Relaxed structures: amorphous Al36Mg36Hf28 oxide

A learned potential made each cell by melting and quenching, and DFT then relaxed it at 0 K.

A cell of the glass, with its volume free (Al14Hf11Mg14O57), relaxed in r2SCAN+rVV10:
96
Lattice="10.4128 0 0 0 10.4128 0 0 0 10.4128" pbc="T T T"
Mg 2.454 2.966 0.006
O 1.646 1.086 0.155
O 2.712 5.034 0.246
O 0.908 8.649 0.173
Hf 10.005 1.717 0.332
Hf 4.811 8.607 0.262
Mg 9.459 4.798 0.506
O 9.079 10.219 0.466
O 5.713 3.893 0.609
Hf 1.983 6.91 0.786
O 6.342 1.219 0.856
O 8.442 7.693 0.922
O 8.575 2.968 1.085
O 3.193 9.512 1.251
Al 6.86 2.837 1.438
Mg 4.14 4.654 1.591
O 3.156 2.718 1.805
O 4.325 6.889 1.879
O 5.967 9.033 1.947
Hf 2.537 0.806 2.041
O 9.383 5.453 2.326
Al 6.027 0.318 2.391
O 0.204 1.044 2.385
Mg 9.122 10.057 2.426
Al 8.623 7.056 2.585
O 1.631 7.042 2.76
Al 5.658 7.575 2.853
O 4.477 0.625 3.14
O 6.41 2.984 3.119
O 7.528 0.483 3.385
O 7.103 6.859 3.417
O 9.458 8.432 3.433
O 3.882 4.838 3.574
Al 9.7 4.433 3.705
O 2.155 1.365 3.948
Mg 2.74 3.27 3.852
Al 0.372 1.823 4.05
O 9.109 2.739 3.97
Hf 3.178 6.691 3.962
Al 7.533 2.095 4.146
O 0.868 3.638 4.145
Mg 0.335 7.28 4.437
O 4.875 7.711 4.418
Mg 5.268 3.735 4.652
O 9.561 5.681 4.914
O 2.486 9.198 5.008
Hf 3.702 0.345 5.052
O 1.867 6.179 5.289
Mg 9.148 9.58 5.33
O 0.207 0.665 5.453
O 3.78 2.76 5.558
O 6.153 5.152 5.565
O 6.694 2.545 5.668
Hf 6.439 7.144 5.763
Mg 0.435 4.648 6.017
O 5.462 10.362 5.972
O 8.01 8.262 6.067
O 0.146 8.352 6.22
O 8.347 0.651 6.406
Al 1.415 9.802 6.498
Al 6.677 1.038 6.608
O 2.697 0.774 6.76
O 9.184 3.477 6.766
Hf 7.406 4.306 6.891
Mg 1.717 7.111 6.962
Al 2.882 2.504 7.117
Al 9.207 7.327 7.165
O 5.23 7.695 7.194
Hf 9.904 1.643 7.292
O 1.24 3.233 7.273
O 7.742 6.196 7.307
O 0.11 6.008 7.537
O 2.337 8.741 7.673
O 2.758 5.665 7.867
Mg 5.316 9.549 7.859
O 0.655 0.158 8.118
O 6.271 0.96 8.277
O 6.219 3.87 8.419
Mg 4.238 6.646 8.447
O 3.464 2.735 8.765
Hf 1.244 4.918 8.814
O 8.942 8.039 8.81
O 8.936 1.614 9.047
Mg 5.254 2.258 9.268
Hf 2.192 9.738 9.389
O 4.193 10.092 9.391
O 6.557 8.905 9.587
Mg 7.464 0.289 9.7
Al 7.498 7.291 9.706
Al 6.385 4.937 9.797
O 5.706 6.572 9.819
O 3.227 7.695 9.808
O 7.989 5.519 9.924
O 0.488 3.444 10.122
O 0.42 6.129 10.254
Al 9.619 8.593 10.325

A cell of the glass, with its volume free (Al14Hf11Mg14O57), relaxed in r2SCAN+rVV10:
96
Lattice="10.1789 0 0 0 10.1789 0 0 0 10.1789" pbc="T T T"
O 8.039 3.225 0.296
Hf 3.217 3.728 0.295
O 4.91 7.536 0.343
O 1.184 4.371 0.676
Al 0.516 8.088 0.753
Hf 9.968 2.849 0.863
Hf 6.214 2.845 1.206
O 9.585 6.743 1.225
Al 6.181 8.475 1.161
Al 4.065 0.395 1.287
O 1.637 1.859 1.283
Al 3.646 6.667 1.279
O 1.958 7.25 1.405
O 4.174 2.197 1.515
Mg 7.786 5.707 1.595
O 9.411 1.138 1.866
O 3.543 5.017 2.079
O 5.411 9.731 2.156
Hf 0.747 5.429 2.348
O 6.926 7.356 2.287
Al 0.996 0.53 2.356
O 9.184 4.394 2.437
O 2.79 9.961 2.407
O 6.391 4.571 2.489
O 0.497 8.97 2.527
O 6.7 2.031 3.043
Mg 2.677 2.525 3.025
O 3.888 7.477 2.97
Al 2.176 8.139 3.009
Mg 8.259 0.954 3.499
O 1.397 3.945 3.583
Hf 4.751 4.966 3.769
O 1.092 6.793 3.824
Mg 4.197 9.316 3.787
Mg 7.856 3.746 3.856
O 1.244 1.375 3.953
O 8.344 9.297 4.044
O 4.178 3.053 4.09
Hf 6.964 7.835 4.161
Al 5.641 2.135 4.522
Hf 10.102 8.392 4.628
O 2.083 8.954 4.671
O 9.004 2.311 4.786
Al 0.475 3.016 4.832
O 6.003 6.208 4.857
O 8.577 6.918 4.899
O 6.325 3.671 5.125
O 4.027 0.636 5.204
O 3.496 5.691 5.197
O 5.415 8.631 5.343
O 6.674 0.955 5.442
Mg 1.603 5.777 5.545
O 10.069 4.601 5.594
Hf 1.973 0.524 5.775
O 10.119 9.967 5.96
Al 5.394 0.038 6.159
O 1.521 2.507 6.26
Mg 8.429 1.204 6.436
Hf 4.749 6.744 6.438
O 0.463 7.372 6.418
Hf 9.039 5.899 6.655
Al 6.143 3.765 6.871
O 4.933 2.368 7.219
Mg 3.336 3.594 7.172
O 7.386 4.998 7.23
O 1.934 5.05 7.42
O 4.876 4.969 7.411
O 3.284 7.53 7.638
O 1.82 10.089 7.682
O 7.31 2.643 7.894
Hf 0.114 8.933 7.881
O 5.735 10.021 7.87
Mg 0.814 3.467 8.016
O 5.912 7.512 7.978
O 8.616 7.536 7.988
O 8.445 10.04 7.981
Al 7.231 8.67 8.374
Al 5.935 1.555 8.463
O 9.557 4.76 8.468
Al 2.245 6.377 8.504
O 2.587 2.807 8.871
Al 7.921 4.133 8.875
Mg 4.322 8.732 8.856
O 10.148 2.041 9.249
O 0.855 7.295 9.159
Mg 5.507 5.863 9.259
Mg 1.835 0.949 9.416
Mg 9.189 6.405 9.518
O 7.399 5.605 9.844
O 3.3 5.741 9.802
O 3.547 10.171 9.881
Mg 8.56 0.408 10.008
O 5.196 3.926 9.997
O 0.185 9.55 9.962
O 6.35 1.263 10.128
O 7.348 8.919 10.13

A cell of the glass, with its volume free (Al14Hf11Mg14O57), relaxed in r2SCAN+rVV10:
96
Lattice="10.3096 0 0 0 10.3096 0 0 0 10.3096" pbc="T T T"
O 8.763 1.749 0.071
O 5.796 3.151 0.184
O 3.356 7.713 0.259
Al 7.961 7.856 0.344
O 1.296 9.881 0.302
Al 2.081 3.33 0.532
O 0.66 7.153 0.697
O 3.342 4.608 0.9
O 9.01 9.148 0.916
O 4.437 9.833 0.924
Hf 4.729 1.532 0.986
Mg 9.529 3.561 0.994
Mg 6.918 5.014 0.974
O 2.795 1.816 1.095
Hf 5.196 7.897 1.159
Al 8.814 0.553 1.392
O 7.336 6.909 1.624
O 0.998 3.497 1.995
Mg 1.678 0.302 2.068
O 7.294 0.784 2.22
O 8.008 4.036 2.317
Al 3.518 5.209 2.529
O 10.087 0.837 2.564
O 4.822 6.396 2.591
Hf 0.907 7.3 2.684
O 5.203 1.972 2.801
O 5.944 8.623 3.059
O 1.564 9.016 3.223
Mg 7.06 2.598 3.275
Al 1.926 2.809 3.303
O 2.215 6.054 3.305
Mg 7.953 7.806 3.275
O 9.548 6.76 3.523
O 3.448 3.795 3.571
Al 6.679 10.156 3.601
O 2.511 1.205 3.65
Mg 8.388 5.173 3.855
O 8.281 9.505 4.116
Al 9.545 0.421 4.196
Al 5.267 7.171 4.161
Mg 4.31 1.834 4.546
O 8.743 1.914 4.757
O 1.361 3.409 4.844
O 6.969 6.71 4.767
Mg 2.314 9.921 4.825
O 6.06 0.642 5.022
O 6.652 3.498 5.069
O 4.424 5.765 5.138
Al 2.887 4.434 5.192
O 4.405 8.287 5.223
O 9.337 4.79 5.435
O 0.35 0.27 5.558
Hf 9.99 3.062 5.924
O 1.786 8.278 6.009
O 3.605 0.61 6.051
Mg 7.232 1.787 6.135
Mg 0.222 6.205 6.094
O 3.958 3.354 6.196
O 2.07 5.584 6.238
Hf 5.805 4.732 6.318
Al 7.706 7.371 6.309
O 9.391 7.81 6.44
Mg 5.152 9.733 6.436
Hf 3.363 7.148 6.538
O 6.693 8.555 7.096
Hf 0.417 9.25 7.072
O 1.185 2.821 7.356
O 7.404 5.933 7.354
Hf 3.068 1.837 7.529
O 8.78 2.607 7.559
O 4.673 5.957 7.686
O 10.256 5.288 7.886
O 6.761 1.047 7.979
O 5.877 3.712 8.045
O 4.024 8.545 7.981
O 1.713 0.379 8.09
Al 1.315 4.296 8.403
Mg 5.718 7.426 8.497
Mg 7.541 9.679 8.47
Al 8.731 5.692 8.588
O 1.311 8.157 8.737
O 9.516 9.887 8.652
Mg 0.009 1.611 8.852
O 2.452 5.595 8.93
O 4.125 0.941 9.04
Hf 7.329 2.654 9.054
O 2.996 3.257 9.083
Hf 4.44 4.68 9.325
O 8.913 7.298 9.345
Hf 3.025 9.625 9.485
O 0.609 3.405 9.824
O 8.195 4.503 9.795
Al 1.964 6.928 9.856
O 6.535 8.619 9.95
Al 0.028 8.752 9.972
O 5.56 6.145 10.203

A cell of the glass, with its volume free (Al14Hf11Mg14O57), relaxed in r2SCAN+rVV10:
96
Lattice="10.4481 0 0 0 10.4481 0 0 0 10.4481" pbc="T T T"
O 5.012 8.733 0.044
O 7.604 0.023 0.138
O 0.888 9.891 0.117
Hf 4.341 0.192 0.159
Mg 6.272 2.813 0.449
O 6.355 6.428 0.41
Al 8.043 6.814 0.497
O 0.962 6.87 0.518
O 2.713 1.132 0.807
Mg 8.783 4.148 0.932
Al 0.892 1 1.257
Al 3.674 4.648 1.284
O 0.256 4.15 1.374
O 9.551 1.191 1.524
O 3.625 6.373 1.483
O 4.99 3.57 1.711
Al 0.244 5.893 1.741
Hf 5.244 7.525 1.741
Al 7.145 9.944 1.727
O 8.919 6.079 1.87
O 5.458 0.237 1.997
O 7.255 8.229 1.99
O 7.535 3.128 2.111
Mg 3.346 2.183 2.438
O 2.754 4.116 2.688
O 1.392 1.784 2.781
Al 8.587 1.868 2.862
O 5.958 5.971 2.953
O 7.656 0.413 3.11
O 0.985 5.944 3.292
Mg 2.94 6.539 3.405
Mg 7.751 6.689 3.382
Hf 6.098 4.059 3.476
O 4.186 8.204 3.454
Al 5.969 0.923 3.644
Hf 1.058 3.593 3.624
O 4.631 2.096 3.885
O 9.605 2.794 3.936
O 7.025 2.285 4.647
O 7.7 4.973 4.571
O 8.141 7.721 4.939
O 4.781 4.464 4.971
O 5.767 10.203 4.964
Mg 0.708 6.467 5.108
Al 4.645 8.795 5.061
O 2.26 2.836 5.194
Al 4.03 2.932 5.427
O 2.652 6.475 5.408
O 0.273 4.56 5.481
O 0.38 8.298 5.545
Hf 8.755 3.625 5.607
O 5.468 7.392 5.803
Al 9.205 8.814 5.774
O 8.747 0.069 6.021
Hf 6.602 1.016 6.434
O 3.544 9.239 6.396
Hf 4.202 5.848 6.457
O 4.731 1.803 6.62
Hf 7.283 6.819 6.592
O 10.181 2.435 6.846
Hf 1.425 3.549 7.016
Mg 1.678 8.63 6.953
Mg 3.23 0.603 7.147
O 7.589 2.684 7.118
O 3.435 4.1 7.14
O 8.673 5.254 7.094
Al 9.926 0.751 7.17
O 6.113 5.3 7.318
O 8.757 8.129 7.401
O 1.047 0.016 7.519
O 6.214 10.157 7.869
O 2.325 2.115 8.296
O 3.817 6.76 8.306
Mg 4.614 8.678 8.254
Mg 9.887 6.25 8.384
O 6.507 7.643 8.366
Hf 7.503 4.138 8.52
O 0.868 4.81 8.504
O 0.942 7.638 8.537
O 9.043 0.364 8.636
Mg 4.086 3.155 8.847
Hf 7.714 9.229 8.885
O 3.227 10.123 8.949
Al 1.622 0.6 9.189
Mg 5.473 6.118 9.2
Mg 2.21 6.184 9.373
O 5.788 4.154 9.476
O 5.145 1.693 9.769
O 8.581 5.454 9.768
O 0.429 1.783 10.021
O 8.164 2.79 9.983
Mg 1.167 3.599 10.111
O 9.016 8.084 10.135
Al 0.378 8.284 10.1
Al 9.028 1.242 10.214
O 2.978 4.356 10.163

A cell of the glass, with its volume free (Al14Hf11Mg15O58), relaxed in r2SCAN+rVV10:
98
Lattice="10.4898 0 0 0 10.4898 0 0 0 10.4898" pbc="T T T"
Mg 10.292 8.835 0.084
O 5.888 7.246 0.235
Al 7.228 8.424 0.29
Mg 3.666 7.595 0.352
Al 1.529 5.431 0.478
O 8.288 5.624 0.549
O 0.817 7.09 0.614
O 1.769 1.462 0.781
Hf 5.065 2.442 0.836
O 8.999 0.091 0.895
O 5.492 4.652 1.053
Mg 2.736 10.31 1.206
O 0.626 4.222 1.395
O 2.865 5.999 1.559
O 4.494 0.695 1.686
O 3.472 3.386 1.734
O 0.72 9.498 1.772
Mg 6.88 6.186 1.888
O 7.77 8.032 1.89
Mg 9.521 5.173 1.962
O 3.272 8.569 2.059
Al 9.993 0.229 2.343
Al 4.137 4.983 2.321
Hf 1.592 2.634 2.386
Hf 1.468 7.732 2.519
O 6.249 2.205 2.608
O 10.226 1.88 2.948
O 5.183 6.394 3.036
Al 5.428 0.724 3.201
O 7.96 4.965 3.23
O 0.068 6.319 3.19
Al 7.738 8.945 3.346
Mg 4.595 8.247 3.45
O 6.118 9.601 3.498
O 2.314 1.167 3.625
O 9.154 9.929 3.712
Hf 6.635 3.662 3.948
O 4.605 4.274 4.029
O 1.828 3.851 4.111
O 2.57 6.769 4.397
O 0.995 8.807 4.386
O 8.262 7.822 4.589
Mg 9.637 2.546 4.682
Hf 0.945 5.473 4.794
Al 5.043 5.932 4.844
O 4.982 0.937 4.904
O 7.668 2.387 4.925
Al 9.823 8.722 5.035
O 3.599 9.282 5.008
O 5.499 7.583 5.316
Hf 2.984 0.805 5.387
Hf 8.458 6.009 5.39
Al 2.29 8.203 5.435
O 9.754 4.41 5.466
O 6.613 5.147 5.452
Mg 3.279 4.01 5.58
O 10.35 6.978 5.812
Hf 5.469 9.447 6.045
O 7.217 10.318 6.295
Al 7.754 1.476 6.442
O 9.549 1.627 6.38
O 4.278 5.55 6.436
O 3.31 2.398 6.509
O 1.697 4.877 6.667
O 9.687 9.257 6.732
O 1.737 10.459 6.817
Mg 5.937 6.468 7.205
O 7.954 6.653 7.227
O 2.297 7.882 7.208
O 6.63 2.351 7.512
O 4.23 10.373 7.491
Mg 0.257 7.781 7.614
Mg 4.704 1.882 7.708
Hf 10.441 0.505 7.773
Mg 2.931 5.974 7.79
O 6.002 8.423 7.796
Mg 7.953 9.067 7.764
Hf 0.374 4.122 7.991
Al 2.48 9.454 8.199
O 0.827 2.211 8.463
O 8.874 3.967 8.549
O 10.412 6.089 8.558
O 8.599 0.444 8.656
Al 7.243 3.336 8.818
O 6.493 5.005 8.867
O 0.759 9.373 8.922
Hf 8.526 6.014 9.139
Mg 5.109 9.556 9.11
O 3.917 6.237 9.397
O 4.206 2.291 9.541
O 1.768 4.5 9.45
O 8.535 8.095 9.586
Mg 2.257 2.558 9.768
O 3.32 9.264 9.788
Al 5.387 5.658 10.071
Al 7.858 0.716 10.229
O 7.015 2.313 10.268
O 6.567 9.981 10.299

A cell of the glass, with its volume free (Al14Hf11Mg14O57), relaxed in r2SCAN+rVV10:
96
Lattice="10.2768 0 0 0 10.2768 0 0 0 10.2768" pbc="T T T"
O 9.763 5.417 0.046
Al 6.472 7.597 0.231
O 4.851 6.775 0.593
Al 5.832 5.166 0.695
O 2.402 7.599 0.673
Mg 4.254 2.978 0.77
O 2.324 10.083 0.754
Al 6.525 0.905 1.026
Al 3.207 6.002 1.08
Hf 9.006 3.753 1.18
Al 1.054 8.823 1.364
O 4.867 9.367 1.442
O 7.858 2.059 1.538
Al 8.629 8.622 1.53
O 9.891 9.99 1.602
O 4.322 4.66 1.662
O 2.572 2.183 1.794
O 5.211 1.725 1.88
O 7.004 4.5 1.864
O 7.181 7.456 1.966
O 10.085 7.601 2.058
O 7.41 9.96 2.105
O 2.105 5.646 2.418
Hf 3.41 0.267 2.59
O 10.183 2.436 2.669
O 9.375 4.948 2.78
Mg 6.006 8.802 2.941
O 1.995 9.152 2.919
Hf 8.901 0.921 2.957
Mg 6.341 2.911 3.079
Mg 7.688 5.941 3.235
Al 1.547 2.476 3.258
Mg 3.554 4.567 3.448
Hf 0.47 6.232 3.418
O 4.766 10.052 3.959
O 2.262 1.121 4.197
O 7.477 1.743 4.257
O 1.984 3.754 4.373
O 4.952 3.365 4.457
O 4.486 5.927 4.504
O 9.081 7.093 4.608
O 9.421 9.988 4.572
O 1.746 7.27 4.724
O 6.505 8.275 4.742
Mg 1.187 9.455 4.666
O 7.262 4.913 4.955
Mg 3.746 1.993 5.343
Al 5.547 4.789 5.4
Al 3.305 6.829 5.386
O 0.161 5.182 5.538
Hf 8.273 8.62 5.529
Al 5.247 9.503 5.559
Al 8.742 4.828 5.977
Al 1.64 4.225 6.112
O 4.177 8.165 6.147
Hf 7.397 1.674 6.254
Mg 0.777 6.962 6.436
O 4.277 0.491 6.459
O 8.864 3.085 6.49
O 6.747 9.992 6.491
O 1.111 9.01 6.617
O 3.117 3.216 6.7
O 2.619 5.711 6.651
O 5.282 5.334 7.147
O 6.066 2.713 7.23
Mg 2.926 9.479 7.216
O 8.279 5.546 7.52
O 8.712 8.277 7.491
O 8.609 0.788 7.741
Mg 4.925 7.224 7.706
O 0.873 3.794 7.769
Mg 10.183 9.578 8.078
Mg 4.836 1.368 8.237
Hf 3.712 4.369 8.164
Hf 9.624 2.46 8.329
O 0.549 6.325 8.284
Mg 6.868 4.341 8.406
O 3.128 7.77 8.476
Mg 7.234 9.702 8.541
O 0.71 0.963 8.62
O 3.377 0.168 8.896
Hf 8.895 6.791 9.014
O 5.701 8.401 9.034
O 3.395 2.649 9.308
Al 0.79 4.715 9.318
Al 1.675 7.237 9.31
O 8.272 3.335 9.465
O 6.197 0.743 9.611
O 5.27 4.179 9.595
O 2.466 5.347 9.703
O 0.396 8.42 9.694
O 7.085 6.044 9.835
Hf 1.959 1.484 10.001
O 8.044 8.475 10.098
Hf 3.882 8.91 10.064
O 0.507 3.078 10.201
